Relaxed surfaces of SnLiFeCuS4 (Pm)

Miller indices refer to the conventional cell with roughly a = 6.5 Å, b = 3.8 Å, c = 6.1 Å, beta = 90.2°. A slab's termination, or an adsorbate's site, needn't be the most stable one. Unless it was free, the lattice is the bulk crystal's, which may come from another functional.

A (100) slab (4 Cu, 4 Fe, 4 Li, 16 S and 4 Sn atoms), relaxed in r2SCAN with the first 14 atoms held:
32
Lattice="7.3165 0 0 -3.4163 6.47 0 0 0 27.4601" pbc="T T F"
S 2.027 0.983 11.529
S 3.977 4.218 11.529
Cu -1.541 3.134 12.218
Cu 0.409 6.369 12.218
S 5.794 0.918 12.551
S 0.427 4.153 12.551
Li 0.646 1.816 13.73
Li 2.596 5.051 13.73
S 2.991 2.608 15.15
S -2.376 5.843 15.15
S -0.559 2.542 15.857
S 1.391 5.777 15.857
Fe 2.867 0.477 16.051
Fe 4.817 3.712 16.051
Li 3.13 4.729 7.651
S 3.271 2.504 8.579
S -2.153 5.643 8.579
S -0.318 2.397 9.223
S 1.576 5.666 9.231
Fe 3.045 0.37 9.44
Fe 5.096 3.544 9.559
Sn 7.062 0.169 10.504
Sn 1.682 3.382 10.504
Sn 6.856 0.26 17.117
Sn 1.505 3.521 17.117
S 1.87 1.078 18.147
S 3.781 4.336 18.086
Cu 5.58 3.252 18.68
Cu 0.274 6.45 18.821
S 5.601 1.067 19.154
S 0.206 4.253 19.154
Li 0.366 1.985 19.887

A (100) slab (4 Cu, 4 Fe, 4 Li, 16 S and 4 Sn atoms), relaxed in r2SCAN with the first 14 atoms held:
32
Lattice="7.3165 0 0 -3.4163 6.47 0 0 0 26.0405" pbc="T T F"
Cu -1.541 3.134 10.799
Cu 0.409 6.369 10.799
S 5.794 0.918 11.131
S 0.427 4.153 11.131
Li 0.646 1.816 12.31
Li 2.596 5.051 12.31
S 2.991 2.608 13.73
S -2.376 5.843 13.73
S -0.559 2.542 14.438
S 1.391 5.777 14.438
Fe 2.867 0.477 14.631
Fe 4.817 3.712 14.631
Sn 6.863 0.273 15.682
Sn 1.496 3.508 15.682
S 3.275 2.436 7.264
S -2.091 5.671 7.264
S -0.374 2.431 7.848
S 1.576 5.666 7.848
Fe 3.072 0.354 8.157
Fe 5.022 3.589 8.157
Sn 7.041 0.166 9.057
Sn 1.674 3.401 9.057
S 2.001 0.999 10.19
S 3.951 4.234 10.19
S 1.886 1.069 16.742
S 3.836 4.304 16.742
Cu -1.7 3.23 17.422
Cu 0.25 6.465 17.422
S 5.614 1.026 17.91
S 0.248 4.261 17.91
Li 0.432 1.945 18.425
Li 2.382 5.18 18.425

A (101) slab (6 Cu, 6 Fe, 6 Li, 24 S and 6 Sn atoms), relaxed in r2SCAN with the first 16 atoms held:
48
Lattice="7.5546 0 0 -3.7773 8.9424 0 0 0 27.6889" pbc="T T F"
Sn 0 4.332 11.758
Sn 3.777 4.332 11.758
S -1.889 6.102 11.847
S 1.889 6.102 11.847
Fe -1.889 7.491 13.648
Fe 1.889 7.491 13.648
S 0 8.826 13.77
S 3.777 8.826 13.77
Li 1.889 2.011 13.99
Li 5.666 2.011 13.99
S 0 3.822 14.22
S 3.777 3.822 14.22
Cu -1.889 4.852 14.85
Cu 1.889 4.852 14.85
S -1.889 6.779 15.931
S 1.889 6.779 15.931
Sn 0 0.325 6.935
Sn 3.778 0.327 6.936
S 1.888 2.078 7.091
S 5.667 2.079 7.091
Fe 1.888 3.344 8.965
Fe 5.663 3.344 8.964
S -0.002 4.664 9.158
S 3.776 4.666 9.155
S 0 8.593 9.426
S 3.778 8.592 9.426
Li -1.887 6.86 9.526
Li 1.888 6.86 9.526
Cu 1.889 0.694 10.073
Cu 5.667 0.693 10.073
S 1.889 2.557 11.254
S 5.667 2.557 11.253
Sn 0.002 8.53 16.391
Sn 3.778 8.599 16.409
S 1.919 1.407 16.532
S 5.624 1.406 16.521
S 3.772 4.192 18.007
Li -1.514 5.844 18.277
Fe 1.995 2.838 18.387
Fe 5.513 2.794 18.402
Li 2.172 6.192 18.414
S -0.038 3.769 18.588
S 0.008 7.785 18.793
S 3.752 8.127 18.893
Cu 1.948 0.12 19.355
Cu 5.589 0.175 19.367
S 2.67 1.894 20.385
S 4.804 1.906 20.415

A (201) slab (8 Cu, 8 Fe, 8 Li, 32 S and 8 Sn atoms, net moment 0.6 μB), relaxed in r2SCAN with the first 20 atoms held:
64
Lattice="7.5546 0 0 0 13.9636 0 0 0 26.7823" pbc="T T F"
S 0 7.617 11.012
S 3.777 7.617 11.012
Fe 1.889 6.316 11.337
Fe 5.666 6.316 11.337
S 0 3.043 13.091
S 3.777 3.043 13.091
S 1.889 9.934 13.054
S 5.666 9.934 13.054
Cu 1.889 4.223 13.344
Cu 5.666 4.223 13.344
Li 1.889 1.258 13.472
Li 5.666 1.258 13.472
Sn 0 8.234 13.556
Sn 3.777 8.234 13.556
S 1.889 6.399 13.728
S 5.666 6.399 13.728
S 0 13.141 13.969
S 3.777 13.141 13.969
Fe 1.889 11.84 14.295
Fe 5.666 11.84 14.295
S 1.889 13.02 7.022
S 5.665 12.976 7.004
Sn 0.006 11.291 7.423
Sn 3.77 11.291 7.429
S 7.553 2.047 8.063
S 3.776 2.052 8.066
Fe 5.663 0.819 8.368
Fe 1.888 0.855 8.396
S 3.779 11.468 9.993
S 7.55 11.465 9.987
S 1.888 4.431 10.095
S 5.666 4.44 10.081
Cu 1.886 12.705 10.212
Cu 5.666 12.704 10.271
Sn 3.784 2.765 10.577
Sn 7.548 2.764 10.571
Li 1.885 9.885 10.618
Li 5.664 9.87 10.616
S 1.887 0.869 10.79
S 5.666 0.888 10.767
S 1.937 1.591 16.09
S 5.622 1.592 16.091
S 3.774 8.537 16.076
S 7.551 8.508 16.085
Li 1.87 6.548 16.263
Li 5.612 6.579 16.26
Cu 1.881 9.725 16.262
Cu 5.666 9.726 16.261
S 3.78 4.719 16.502
Sn 3.779 13.753 16.506
Sn 0.001 13.885 16.48
S 1.869 11.9 16.685
S 5.686 11.901 16.685
S 0.007 4.592 17.152
Fe 2.005 3.578 17.311
Fe 5.559 3.581 17.311
Li 1.799 12.658 18.996
Li 5.762 12.658 18.997
S 0.004 0.305 19.113
Cu 1.957 1.43 19.134
Cu 5.604 1.429 19.135
S 3.78 13.944 19.073
S 2.715 3.431 19.534
S 4.849 3.429 19.534
